Relaxed structures from a DFT study of Ni substituting for Si at the (112)[1-10] symmetric tilt grain boundary in C11b MoSi2

They can include metastable forms and reference structures, such as a clean host or a free molecule. Learned potentials proposed many of the starting structures, and made any amorphous part.

A slab (Mo56NiSi111), relaxed in r2SCAN with the first 20 atoms held:
168
Lattice="9.056 0 0 4.528 9.0347 0 0 0 40.27" pbc="T T F"
Si 5.659 2.78 17.809
Si 10.187 2.78 17.809
Si 5.659 7.297 17.809
Si 10.187 7.297 17.809
Si 3.395 4.061 18.023
Si 7.923 4.061 18.023
Si 7.923 8.578 18.023
Si 12.451 8.578 18.023
Mo 1.131 0.563 19.155
Mo 5.659 0.563 19.155
Mo 5.659 5.081 19.155
Mo 10.187 5.081 19.155
Si 3.395 4.065 20.284
Si 7.923 4.065 20.284
Si 7.923 8.582 20.284
Si 12.451 8.582 20.284
Si 5.659 2.782 20.499
Si 10.187 2.782 20.499
Si 5.659 7.3 20.499
Si 10.187 7.3 20.499
Si 3.395 2.139 6.498
Si 7.923 2.139 6.498
Si 3.395 6.656 6.498
Si 7.923 6.656 6.498
Mo 5.659 2.809 7.292
Mo 10.187 2.809 7.292
Mo 5.659 7.326 7.292
Mo 10.187 7.326 7.292
Si 3.395 3.993 7.931
Si 7.923 3.993 7.931
Si 7.923 8.511 7.931
Si 12.451 8.511 7.931
Si 1.131 0.597 8.425
Si 5.659 0.597 8.425
Si 5.659 5.114 8.425
Si 10.187 5.114 8.425
Mo 3.395 1.732 9.191
Mo 7.923 1.732 9.191
Mo 3.395 6.249 9.191
Mo 7.923 6.249 9.191
Si 5.659 2.846 9.805
Si 10.187 2.846 9.805
Si 5.659 7.363 9.805
Si 10.187 7.363 9.805
Si 3.395 3.993 10.47
Si 7.923 3.993 10.47
Si 7.923 8.511 10.47
Si 12.451 8.511 10.47
Mo 1.131 0.601 11.131
Mo 5.659 0.601 11.131
Mo 5.659 5.118 11.131
Mo 10.187 5.118 11.131
Si 3.395 1.725 11.763
Si 7.923 1.725 11.763
Si 3.395 6.242 11.763
Si 7.923 6.242 11.763
Si 5.659 2.868 12.448
Si 10.187 2.868 12.448
Si 5.659 7.385 12.448
Si 10.187 7.385 12.448
Mo 3.395 3.997 13.073
Mo 7.923 3.997 13.073
Mo 7.923 8.514 13.073
Mo 12.451 8.514 13.073
Si 1.131 0.598 13.729
Si 5.659 0.598 13.729
Si 5.659 5.115 13.729
Si 10.187 5.115 13.729
Si 3.395 1.743 14.412
Si 7.923 1.743 14.412
Si 3.395 6.26 14.412
Si 7.923 6.26 14.412
Mo 5.659 2.866 15.064
Mo 10.187 2.866 15.064
Mo 5.659 7.384 15.064
Mo 10.187 7.384 15.064
Si 3.395 4.001 15.598
Si 7.923 4.001 15.598
Si 7.923 8.518 15.598
Si 12.451 8.518 15.598
Si 1.131 0.605 16.402
Si 5.659 0.605 16.402
Si 5.659 5.122 16.402
Si 10.187 5.122 16.402
Mo 3.395 1.738 16.955
Mo 7.923 1.738 16.955
Mo 3.395 6.256 16.955
Mo 7.923 6.256 16.955
Mo 3.395 1.741 21.354
Mo 7.923 1.741 21.354
Mo 3.395 6.259 21.354
Mo 7.923 6.259 21.354
Si 1.131 0.606 21.905
Si 5.659 0.606 21.903
Si 5.659 5.125 21.904
Si 10.187 5.124 21.902
Si 3.395 4.004 22.709
Si 7.923 4.004 22.709
Si 7.923 8.521 22.71
Si 12.451 8.521 22.71
Mo 5.659 2.868 23.244
Mo 10.187 2.868 23.244
Mo 5.659 7.386 23.246
Mo 10.187 7.386 23.244
Si 3.395 1.747 23.896
Si 7.923 1.747 23.896
Si 3.395 6.265 23.897
Si 7.922 6.265 23.897
Si 1.131 0.6 24.58
Si 5.659 0.6 24.574
Si 5.659 5.118 24.574
Si 10.187 5.118 24.569
Mo 3.396 4.001 25.236
Mo 7.922 4.001 25.236
Mo 7.921 8.518 25.238
Mo 12.452 8.518 25.238
Si 5.659 2.878 25.862
Si 10.186 2.877 25.859
Si 5.659 7.396 25.866
Si 10.187 7.394 25.86
Si 3.394 1.726 26.54
Si 7.923 1.726 26.54
Si 3.396 6.25 26.549
Si 7.921 6.25 26.549
Mo 1.131 0.61 27.183
Mo 5.659 0.606 27.174
Mo 5.659 5.126 27.18
Mo 10.187 5.129 27.161
Si 3.395 4.001 27.834
Si 7.922 4.001 27.834
Si 7.917 8.517 27.849
Si 12.456 8.517 27.849
Si 5.658 2.851 28.505
Si 10.186 2.851 28.485
Si 5.658 7.383 28.521
Si 10.187 7.369 28.504
Mo 3.407 1.724 29.134
Mo 7.91 1.724 29.134
Mo 3.399 6.249 29.14
Mo 7.918 6.249 29.139
Si 5.659 0.592 29.799
Si 5.658 5.128 29.811
Si 10.187 5.122 29.771
Si 1.131 0.627 29.881
Si 3.399 3.975 30.451
Si 7.918 3.975 30.451
Si 7.909 8.474 30.489
Si 12.464 8.475 30.489
Mo 10.187 2.936 30.998
Mo 5.658 2.843 31.081
Mo 5.659 7.355 31.092
Mo 10.187 7.36 31.079
Si 3.295 1.644 31.775
Si 8.024 1.645 31.776
Si 3.393 6.226 31.878
Si 7.924 6.225 31.877
Si 5.659 0.608 32.349
Si 10.186 5.092 32.326
Si 5.657 5.105 32.366
Ni 1.134 1.074 32.858
Mo 3.379 3.881 32.952
Mo 7.936 3.882 32.952
Mo 7.948 8.45 32.985
Mo 12.426 8.452 32.985
Si 5.658 3.192 33.723
Si 10.187 7.729 33.729
Si 5.659 7.967 33.679
Si 10.185 3.187 33.77

A slab (Mo56NiSi111), relaxed in r2SCAN with the first 20 atoms held:
168
Lattice="9.056 0 0 4.528 9.0347 0 0 0 40.27" pbc="T T F"
Si 5.659 2.78 17.809
Si 10.187 2.78 17.809
Si 5.659 7.297 17.809
Si 10.187 7.297 17.809
Si 3.395 4.061 18.023
Si 7.923 4.061 18.023
Si 7.923 8.578 18.023
Si 12.451 8.578 18.023
Mo 1.131 0.563 19.155
Mo 5.659 0.563 19.155
Mo 5.659 5.081 19.155
Mo 10.187 5.081 19.155
Si 3.395 4.065 20.284
Si 7.923 4.065 20.284
Si 7.923 8.582 20.284
Si 12.451 8.582 20.284
Si 5.659 2.782 20.499
Si 10.187 2.782 20.499
Si 5.659 7.3 20.499
Si 10.187 7.3 20.499
Si 3.395 2.139 6.498
Si 7.923 2.139 6.498
Si 3.395 6.656 6.498
Si 7.923 6.656 6.498
Mo 5.659 2.809 7.292
Mo 10.187 2.809 7.292
Mo 5.659 7.326 7.292
Mo 10.187 7.326 7.292
Si 3.395 3.993 7.931
Si 7.923 3.993 7.931
Si 7.923 8.511 7.931
Si 12.451 8.511 7.931
Si 1.131 0.597 8.425
Si 5.659 0.597 8.425
Si 5.659 5.115 8.425
Si 10.187 5.115 8.425
Mo 3.395 1.732 9.191
Mo 7.923 1.732 9.191
Mo 3.395 6.249 9.191
Mo 7.923 6.249 9.191
Si 5.659 2.846 9.805
Si 10.187 2.846 9.805
Si 5.659 7.363 9.805
Si 10.187 7.363 9.805
Si 3.395 3.993 10.47
Si 7.923 3.993 10.47
Si 7.923 8.511 10.47
Si 12.451 8.511 10.47
Mo 1.131 0.601 11.131
Mo 5.659 0.601 11.131
Mo 5.659 5.118 11.131
Mo 10.187 5.118 11.131
Si 3.395 1.725 11.763
Si 7.923 1.725 11.763
Si 3.395 6.242 11.763
Si 7.923 6.242 11.763
Si 5.659 2.868 12.448
Si 10.187 2.868 12.448
Si 5.659 7.385 12.448
Si 10.187 7.385 12.448
Mo 3.395 3.997 13.073
Mo 7.923 3.997 13.073
Mo 7.923 8.514 13.073
Mo 12.451 8.514 13.073
Si 1.131 0.598 13.729
Si 5.659 0.598 13.729
Si 5.659 5.115 13.729
Si 10.187 5.115 13.729
Si 3.395 1.743 14.412
Si 7.923 1.743 14.412
Si 3.395 6.26 14.412
Si 7.923 6.26 14.412
Mo 5.659 2.866 15.064
Mo 10.187 2.866 15.064
Mo 5.659 7.384 15.064
Mo 10.187 7.384 15.064
Si 3.395 4.001 15.598
Si 7.923 4.001 15.598
Si 7.923 8.519 15.598
Si 12.451 8.519 15.598
Si 1.131 0.605 16.402
Si 5.659 0.605 16.402
Si 5.659 5.122 16.402
Si 10.187 5.122 16.402
Mo 3.395 1.738 16.955
Mo 7.923 1.738 16.955
Mo 3.395 6.256 16.955
Mo 7.923 6.256 16.955
Mo 3.395 1.741 21.354
Mo 7.923 1.741 21.354
Mo 3.395 6.259 21.355
Mo 7.923 6.259 21.354
Si 1.131 0.607 21.904
Si 5.659 0.607 21.904
Si 5.659 5.124 21.903
Si 10.187 5.124 21.903
Si 3.395 4.004 22.71
Si 7.923 4.003 22.709
Si 7.923 8.521 22.71
Si 12.451 8.521 22.71
Mo 5.659 2.868 23.244
Mo 10.186 2.868 23.244
Mo 5.659 7.386 23.245
Mo 10.186 7.386 23.245
Si 3.395 1.748 23.897
Si 7.923 1.747 23.896
Si 3.395 6.265 23.897
Si 7.923 6.264 23.895
Si 1.131 0.601 24.575
Si 5.659 0.601 24.575
Si 5.658 5.117 24.572
Si 10.187 5.117 24.572
Mo 3.395 4.002 25.236
Mo 7.923 4 25.238
Mo 7.923 8.518 25.239
Mo 12.451 8.518 25.239
Si 5.658 2.877 25.86
Si 10.187 2.877 25.86
Si 5.659 7.395 25.862
Si 10.186 7.395 25.862
Si 3.395 1.728 26.547
Si 7.923 1.729 26.544
Si 3.395 6.247 26.545
Si 7.923 6.248 26.539
Mo 1.129 0.61 27.174
Mo 5.66 0.61 27.174
Mo 5.656 5.126 27.174
Mo 10.19 5.126 27.174
Si 3.395 4.003 27.84
Si 7.923 4.007 27.835
Si 12.451 8.518 27.843
Si 7.923 8.518 27.851
Si 5.654 2.854 28.503
Si 10.191 2.854 28.503
Si 5.66 7.377 28.501
Si 10.186 7.377 28.501
Mo 3.395 1.725 29.13
Mo 7.923 1.742 29.146
Mo 3.395 6.248 29.146
Mo 7.923 6.249 29.132
Si 1.145 0.614 29.807
Si 5.645 0.614 29.807
Si 5.658 5.122 29.785
Si 10.187 5.122 29.785
Si 7.923 3.974 30.449
Si 3.394 3.919 30.463
Si 7.923 8.537 30.541
Si 12.451 8.5 30.472
Mo 5.657 2.871 31.074
Mo 10.189 2.871 31.074
Mo 5.648 7.361 31.064
Mo 10.198 7.361 31.064
Si 7.923 1.716 31.816
Si 7.923 6.179 31.763
Si 3.395 6.272 31.866
Ni 3.395 1.591 31.975
Si 1.265 0.609 32.327
Si 5.524 0.609 32.327
Si 5.643 5.136 32.344
Si 10.203 5.135 32.343
Mo 3.395 3.924 32.931
Mo 7.922 3.936 32.946
Mo 7.923 8.261 33.02
Mo 12.451 8.516 32.969
Si 5.657 3.264 33.732
Si 10.188 3.263 33.73
Si 5.607 7.753 33.742
Si 10.239 7.753 33.743

A slab (Mo56NiSi111), relaxed in r2SCAN with the first 20 atoms held:
168
Lattice="9.056 0 0 4.528 9.0347 0 0 0 40.27" pbc="T T F"
Si 5.659 2.78 17.809
Si 10.187 2.78 17.809
Si 5.659 7.297 17.809
Si 10.187 7.297 17.809
Si 3.395 4.061 18.023
Si 7.923 4.061 18.023
Si 7.923 8.578 18.023
Si 12.451 8.578 18.023
Mo 1.131 0.563 19.155
Mo 5.659 0.563 19.155
Mo 5.659 5.081 19.155
Mo 10.187 5.081 19.155
Si 3.395 4.065 20.284
Si 7.923 4.065 20.284
Si 7.923 8.582 20.284
Si 12.451 8.582 20.284
Si 5.659 2.782 20.499
Si 10.187 2.782 20.499
Si 5.659 7.3 20.499
Si 10.187 7.3 20.499
Si 3.395 2.139 6.498
Si 7.923 2.139 6.498
Si 3.395 6.656 6.498
Si 7.923 6.656 6.498
Mo 5.659 2.809 7.292
Mo 10.187 2.809 7.292
Mo 5.659 7.327 7.292
Mo 10.187 7.327 7.292
Si 3.395 3.993 7.931
Si 7.923 3.993 7.931
Si 7.923 8.511 7.931
Si 12.451 8.511 7.931
Si 1.131 0.597 8.425
Si 5.659 0.597 8.425
Si 5.659 5.115 8.425
Si 10.187 5.115 8.425
Mo 3.395 1.732 9.191
Mo 7.923 1.732 9.191
Mo 3.395 6.249 9.191
Mo 7.923 6.249 9.191
Si 5.659 2.846 9.805
Si 10.187 2.846 9.805
Si 5.659 7.364 9.805
Si 10.187 7.364 9.805
Si 3.395 3.994 10.47
Si 7.923 3.994 10.47
Si 7.923 8.511 10.47
Si 12.451 8.511 10.47
Mo 1.131 0.601 11.131
Mo 5.659 0.601 11.131
Mo 5.659 5.118 11.131
Mo 10.187 5.119 11.131
Si 3.395 1.725 11.763
Si 7.923 1.725 11.763
Si 3.395 6.242 11.763
Si 7.923 6.242 11.763
Si 5.659 2.868 12.448
Si 10.187 2.868 12.448
Si 5.659 7.385 12.448
Si 10.187 7.385 12.448
Mo 3.395 3.997 13.073
Mo 7.923 3.997 13.073
Mo 7.923 8.514 13.073
Mo 12.451 8.514 13.073
Si 1.131 0.598 13.729
Si 5.659 0.598 13.729
Si 5.659 5.115 13.729
Si 10.187 5.115 13.729
Si 3.395 1.743 14.412
Si 7.923 1.743 14.412
Si 3.395 6.26 14.412
Si 7.923 6.26 14.412
Mo 5.659 2.867 15.064
Mo 10.187 2.867 15.064
Mo 5.659 7.384 15.064
Mo 10.187 7.384 15.064
Si 3.395 4.001 15.598
Si 7.923 4.001 15.598
Si 7.923 8.519 15.598
Si 12.451 8.519 15.598
Si 1.131 0.605 16.402
Si 5.659 0.605 16.402
Si 5.659 5.122 16.402
Si 10.187 5.122 16.402
Mo 3.395 1.738 16.955
Mo 7.923 1.738 16.955
Mo 3.395 6.256 16.955
Mo 7.923 6.256 16.955
Mo 3.395 1.742 21.355
Mo 7.923 1.742 21.355
Mo 3.395 6.259 21.355
Mo 7.923 6.259 21.355
Si 1.131 0.607 21.903
Si 5.659 0.607 21.904
Si 5.659 5.124 21.903
Si 10.187 5.124 21.903
Si 3.395 4.004 22.71
Si 7.923 4.003 22.71
Si 7.923 8.521 22.709
Si 12.451 8.521 22.709
Mo 5.659 2.868 23.245
Mo 10.187 2.868 23.245
Mo 5.659 7.386 23.244
Mo 10.187 7.386 23.245
Si 3.395 1.748 23.897
Si 7.923 1.748 23.897
Si 3.395 6.265 23.896
Si 7.923 6.265 23.896
Si 1.131 0.601 24.572
Si 5.659 0.6 24.574
Si 5.659 5.117 24.575
Si 10.187 5.117 24.574
Mo 3.395 4.001 25.239
Mo 7.923 4.001 25.239
Mo 7.923 8.518 25.237
Mo 12.45 8.518 25.237
Si 5.659 2.876 25.861
Si 10.187 2.878 25.862
Si 5.659 7.395 25.856
Si 10.187 7.395 25.861
Si 3.395 1.731 26.547
Si 7.922 1.731 26.547
Si 3.394 6.246 26.543
Si 7.923 6.246 26.543
Mo 1.131 0.612 27.171
Mo 5.659 0.608 27.177
Mo 5.659 5.126 27.174
Mo 10.187 5.129 27.177
Si 3.396 4.003 27.843
Si 7.921 4.003 27.843
Si 7.923 8.523 27.837
Si 12.45 8.523 27.837
Si 5.659 2.854 28.507
Si 10.186 2.855 28.505
Si 5.659 7.366 28.474
Si 10.186 7.373 28.505
Mo 3.395 1.733 29.137
Mo 7.922 1.733 29.137
Mo 3.399 6.251 29.138
Mo 7.918 6.251 29.138
Si 1.131 0.616 29.807
Si 5.659 0.616 29.805
Si 5.659 5.126 29.816
Si 10.187 5.125 29.801
Si 3.402 3.972 30.476
Si 7.916 3.972 30.476
Si 7.925 8.504 30.461
Si 12.448 8.505 30.461
Mo 5.659 7.391 31.034
Mo 5.659 2.854 31.09
Mo 10.186 2.864 31.075
Mo 10.187 7.383 31.075
Si 3.401 6.243 31.815
Si 7.917 6.243 31.815
Si 3.365 1.726 31.865
Si 7.952 1.726 31.866
Si 1.13 0.548 32.413
Si 5.658 0.599 32.353
Si 10.187 5.131 32.362
Si 5.658 5.176 32.444
Mo 3.39 3.952 32.98
Mo 7.927 3.953 32.98
Mo 7.887 8.446 32.961
Mo 12.486 8.446 32.961
Ni 5.658 7.25 33.576
Si 5.659 3.209 33.746
Si 10.186 3.199 33.731
Si 10.186 7.763 33.747
